Relaxed structures from a DFT study of F on C's site next to a vacancy of C in SiC (P63mc)

They can include metastable forms and reference structures, such as a clean host or a free molecule. Learned potentials proposed many of the starting structures, and made any amorphous part.

A periodic cell (C198FSi200, charge -1), relaxed in r2SCAN:
399
Lattice="15.3894 0 0 -7.6947 13.3276 0 0 0 20.1543" pbc="T T T"
Si 9.241 0.01 -0.001
Si 12.316 0.01 0.002
Si -1.542 2.677 0.004
Si 1.541 2.659 0
Si 4.618 2.668 0.004
Si 7.7 2.682 0.002
Si 10.774 2.688 0.009
Si 0.005 5.324 -0.001
Si 3.077 5.333 0.002
Si 6.155 5.338 0.004
Si -3.087 5.372 0.02
Si 9.239 5.372 0.018
Si 4.613 8.003 0
Si 7.684 8.005 -0.002
Si -4.639 8.128 0.002
Si -2.924 10.537 0.017
Si -6.145 10.643 0.016
Si 6.166 10.669 -0.001
Si -7.688 13.322 0.005
Si -4.595 13.313 0.018
C 6.14 0.007 1.897
C 9.228 0.014 1.889
C 12.308 0.012 1.89
C 3.037 0.084 1.901
C -1.546 2.677 1.893
C 1.517 2.688 1.888
C 4.609 2.675 1.897
C 7.698 2.686 1.892
C 10.77 2.694 1.899
C 0.004 5.324 1.888
C 3.071 5.332 1.892
C 6.143 5.331 1.894
C -3.097 5.395 1.908
C 9.235 5.381 1.907
C -1.47 7.931 1.854
C 1.55 7.998 1.883
C 4.591 7.999 1.888
C 7.606 7.986 1.886
C 9.233 10.554 1.867
C 0.043 10.681 1.859
C 3.082 10.67 1.884
C 6.14 10.666 1.886
C -7.682 13.304 1.893
Si -4.761 8.917 2.294
Si -1.511 9.719 2.319
F -3.514 11.193 2.283
Si -0.002 1.768 2.521
Si 3.039 1.828 2.527
Si 6.161 1.807 2.527
Si 9.236 1.793 2.523
Si 12.305 1.79 2.521
Si 1.528 4.449 2.522
Si 4.61 4.449 2.524
Si -1.551 4.47 2.525
Si 7.695 4.47 2.53
Si 10.77 4.486 2.535
Si 0.026 7.095 2.513
Si 3.07 7.112 2.518
Si 6.115 7.108 2.52
Si 1.548 9.775 2.51
Si 4.612 9.776 2.516
Si 7.68 9.757 2.504
Si -6.128 12.357 2.516
Si -0.003 12.441 2.519
Si 3.075 12.445 2.516
Si 6.154 12.435 2.516
Si -3.055 7.221 2.604
Si 9.153 7.168 2.594
Si -3.136 12.714 2.645
C -1.571 9.784 4.295
C 0 1.765 4.417
C 3.062 1.79 4.425
C 6.151 1.784 4.423
C 9.229 1.78 4.419
C 12.308 1.777 4.418
C -1.538 4.434 4.421
C 1.53 4.446 4.419
C 4.607 4.444 4.42
C 7.684 4.438 4.425
C 10.767 4.448 4.432
C 0 7.112 4.409
C 3.069 7.109 4.416
C 6.135 7.103 4.421
C -4.629 9.672 4.362
C 1.53 9.776 4.405
C 4.606 9.772 4.414
C 7.677 9.754 4.408
C -6.144 12.409 4.413
C -0.01 12.447 4.412
C 3.073 12.441 4.413
C 6.153 12.433 4.413
C -3.052 7.079 4.486
C 9.189 7.073 4.489
C -3.084 12.492 4.471
Si -3.123 10.624 4.95
Si 9.229 0.001 5.035
Si 1.527 2.671 5.045
Si 4.607 2.67 5.045
Si 7.69 2.668 5.044
Si 10.77 2.669 5.042
Si 13.851 2.658 5.037
Si -0.008 5.337 5.038
Si 3.069 5.333 5.04
Si 6.146 5.332 5.044
Si -1.543 8.01 5.019
Si 1.531 8 5.034
Si 4.606 7.996 5.04
Si 9.254 10.602 4.987
Si -0.031 10.657 4.99
Si 3.069 10.662 5.032
Si 6.154 10.652 5.032
Si 4.616 13.325 5.035
Si 7.702 13.307 5.028
Si 3.054 0.01 5.064
Si 6.159 0.014 5.068
Si -3.07 5.32 5.06
Si 9.217 5.318 5.067
Si 7.673 7.987 5.059
Si 10.763 7.966 5.064
C 3.065 0.003 6.942
C 6.157 0.004 6.944
C 9.229 -0.001 6.926
C 1.531 2.666 6.934
C 4.611 2.665 6.934
C 7.691 2.662 6.935
C 10.769 2.661 6.934
C 13.849 2.66 6.93
C -0.005 5.333 6.929
C 3.072 5.331 6.93
C 6.15 5.328 6.934
C 12.309 5.318 6.948
C -1.537 8.01 6.919
C 1.534 7.998 6.925
C 4.609 7.996 6.931
C 7.68 7.994 6.947
C 9.233 10.644 6.907
C -3.088 10.655 6.882
C -0.015 10.658 6.898
C 3.071 10.661 6.923
C 6.15 10.658 6.926
C 4.614 13.325 6.926
C 7.695 13.319 6.923
C 9.228 5.316 6.954
C 10.766 7.975 6.955
Si -3.086 8.886 7.544
Si -0.006 8.889 7.55
Si -4.623 11.537 7.537
Si -1.554 11.541 7.536
Si 1.527 11.547 7.542
Si 7.699 11.538 7.544
Si 1.529 0.887 7.564
Si 4.61 0.888 7.563
Si 7.694 0.887 7.566
Si 10.771 0.884 7.557
Si 13.851 0.881 7.554
Si 9.231 3.546 7.571
Si 12.31 3.546 7.566
Si -0.007 3.555 7.56
Si 3.071 3.554 7.561
Si 6.152 3.552 7.563
Si -1.544 6.226 7.552
Si 1.533 6.222 7.557
Si 4.611 6.219 7.56
Si 7.69 6.216 7.568
Si 10.769 6.207 7.574
Si 3.072 8.885 7.555
Si 6.148 8.884 7.564
Si 9.23 8.877 7.559
Si 4.613 11.548 7.553
C -3.08 8.886 9.447
C -0.001 8.887 9.448
C -4.619 11.546 9.442
C -1.544 11.547 9.441
C 1.533 11.549 9.444
C 7.694 11.547 9.447
C 1.534 0.888 9.458
C 4.614 0.888 9.457
C 7.694 0.888 9.46
C 10.771 0.885 9.455
C 13.85 0.885 9.453
C 9.232 3.547 9.465
C 12.31 3.548 9.461
C -0.004 3.554 9.456
C 3.075 3.553 9.457
C 6.153 3.552 9.459
C -1.541 6.222 9.452
C 1.536 6.22 9.453
C 4.614 6.219 9.457
C 7.691 6.216 9.463
C 10.77 6.212 9.467
C 3.075 8.885 9.452
C 6.15 8.885 9.459
C 9.229 8.882 9.457
C 4.614 11.55 9.451
Si 1.535 2.664 10.079
Si 4.614 2.664 10.08
Si 7.693 2.663 10.084
Si 10.772 2.661 10.082
Si 13.849 2.662 10.079
Si -0.004 5.332 10.075
Si 3.075 5.331 10.077
Si 6.153 5.329 10.081
Si 9.231 5.327 10.083
Si 12.311 5.328 10.079
Si -1.541 7.999 10.07
Si 1.536 7.998 10.072
Si 4.613 7.997 10.077
Si 7.691 7.996 10.078
Si 10.771 7.995 10.073
Si -3.081 10.66 10.068
Si -0.005 10.662 10.069
Si 3.074 10.662 10.071
Si 6.155 10.662 10.074
Si 9.233 10.66 10.071
Si -4.62 13.323 10.072
Si -1.542 13.323 10.072
Si 1.537 13.325 10.075
Si 4.616 13.325 10.076
Si 7.692 13.323 10.076
C 0 -0.001 11.966
C 6.156 -0.001 11.964
C 9.234 0 11.966
C 12.312 0.001 11.966
C -1.539 2.664 11.969
C 1.539 2.664 11.969
C 4.615 2.664 11.97
C 7.694 2.666 11.972
C 10.773 2.665 11.971
C -3.077 5.329 11.967
C 0 5.329 11.964
C 3.077 5.33 11.967
C 6.154 5.33 11.969
C 9.232 5.329 11.971
C -4.617 7.997 11.963
C -1.538 7.997 11.96
C 1.539 7.997 11.961
C 4.615 7.997 11.965
C 7.693 7.997 11.967
C -6.155 10.664 11.963
C -3.078 10.663 11.96
C 0 10.664 11.96
C 3.078 10.664 11.962
C 6.156 10.664 11.965
C -4.617 13.326 11.963
Si 0 1.776 12.599
Si 3.078 1.773 12.6
Si 6.156 1.776 12.598
Si 9.234 1.777 12.6
Si 12.312 1.777 12.6
Si -1.539 4.442 12.599
Si 1.539 4.441 12.597
Si 4.616 4.442 12.599
Si 7.694 4.443 12.602
Si 10.773 4.443 12.6
Si -3.077 7.108 12.592
Si 0.002 7.107 12.59
Si 3.077 7.108 12.595
Si 6.154 7.108 12.595
Si 9.233 7.108 12.594
Si -4.616 9.775 12.592
Si -1.538 9.775 12.59
Si 1.539 9.774 12.591
Si 4.618 9.775 12.594
Si 7.697 9.776 12.596
Si -6.155 12.44 12.596
Si -3.078 12.439 12.594
Si 0 12.439 12.594
Si 3.079 12.44 12.596
Si 6.156 12.44 12.598
C 0 1.779 14.495
C 3.08 1.773 14.498
C 6.159 1.78 14.493
C 9.236 1.781 14.495
C 12.312 1.78 14.496
C -1.539 4.445 14.495
C 1.542 4.44 14.492
C 4.618 4.442 14.494
C 7.697 4.446 14.498
C 10.773 4.446 14.495
C -3.076 7.11 14.484
C 0.007 7.105 14.481
C 3.08 7.107 14.489
C 6.154 7.108 14.487
C 9.233 7.11 14.485
C -4.613 9.778 14.485
C -1.534 9.775 14.484
C 1.544 9.774 14.486
C 4.621 9.775 14.488
C 7.7 9.778 14.492
C -6.153 12.444 14.491
C -3.074 12.442 14.489
C 0.003 12.442 14.49
C 3.08 12.442 14.491
C 6.158 12.442 14.493
Si 0.003 0.003 15.118
Si 6.159 0.003 15.114
Si 9.236 0.004 15.116
Si 12.314 0.003 15.118
Si -1.539 2.669 15.12
Si 1.541 2.663 15.119
Si 4.619 2.665 15.119
Si 7.697 2.669 15.121
Si 10.774 2.671 15.121
Si -3.079 5.337 15.119
Si 0.004 5.331 15.113
Si 3.079 5.331 15.116
Si 6.156 5.333 15.118
Si 9.236 5.338 15.122
Si -4.617 7.999 15.105
Si -1.53 7.994 15.101
Si 1.542 7.996 15.111
Si 4.618 7.998 15.113
Si 7.693 7.997 15.108
Si -6.146 10.67 15.118
Si -3.073 10.665 15.11
Si 0.005 10.662 15.109
Si 3.083 10.663 15.112
Si 6.161 10.665 15.115
Si -4.613 13.322 15.126
C 0.004 0.005 17.005
C 6.162 0.006 17.001
C 9.239 0.008 17.004
C 12.315 0.007 17.006
C -1.54 2.672 17.009
C 1.544 2.661 17.008
C 4.62 2.666 17.008
C 7.7 2.673 17.011
C 10.774 2.676 17.011
C -3.082 5.342 17.009
C 0.007 5.328 16.999
C 3.081 5.331 17.005
C 6.156 5.334 17.006
C 9.238 5.344 17.012
C -4.619 8.006 16.982
C -1.522 7.988 16.978
C 1.545 7.997 16.998
C 4.618 7.999 17.001
C 7.687 7.996 16.986
C -6.14 10.676 17.004
C -3.061 10.662 16.993
C 0.012 10.664 16.996
C 3.087 10.665 16.998
C 6.163 10.667 17.001
C -4.607 13.317 17.022
Si 1.547 0.882 17.643
Si 4.622 0.888 17.64
Si 7.699 0.894 17.639
Si 10.777 0.899 17.64
Si 13.855 0.894 17.64
Si 0.004 3.553 17.636
Si 3.081 3.554 17.638
Si 6.158 3.558 17.639
Si 9.237 3.569 17.646
Si 12.311 3.569 17.646
Si -1.533 6.216 17.627
Si 1.542 6.22 17.634
Si 4.618 6.223 17.637
Si 7.695 6.227 17.637
Si -3.062 8.875 17.595
Si 0.006 8.885 17.626
Si 3.082 8.888 17.631
Si 6.157 8.889 17.632
Si 9.222 8.894 17.609
Si -1.525 11.553 17.625
Si 1.552 11.557 17.627
Si 4.625 11.556 17.634
Si 7.705 11.555 17.639
Si 10.773 6.248 17.653
Si -4.586 11.534 17.674
C -3.036 8.84 19.447
C 1.554 0.874 19.536
C 4.625 0.891 19.535
C 7.698 0.899 19.538
C 10.777 0.906 19.535
C 13.855 0.899 19.536
C 0.006 3.548 19.529
C 3.079 3.554 19.534
C 6.155 3.56 19.535
C 9.237 3.581 19.543
C 12.309 3.581 19.543
C -1.526 6.2 19.515
C 1.541 6.219 19.528
C 4.615 6.223 19.532
C 7.689 6.228 19.531
C 0.009 8.887 19.521
C 3.079 8.891 19.524
C 6.146 8.892 19.525
C 9.188 8.907 19.465
C -1.492 11.564 19.512
C 1.567 11.564 19.516
C 4.628 11.561 19.527
C 7.708 11.56 19.525
C 10.769 6.278 19.565
C -4.54 11.504 19.608
Si -1.526 7.963 20.132
Si 1.543 7.999 20.15
Si 0.038 10.675 20.133
Si 3.093 10.669 20.149
Si 6.158 0.001 20.15
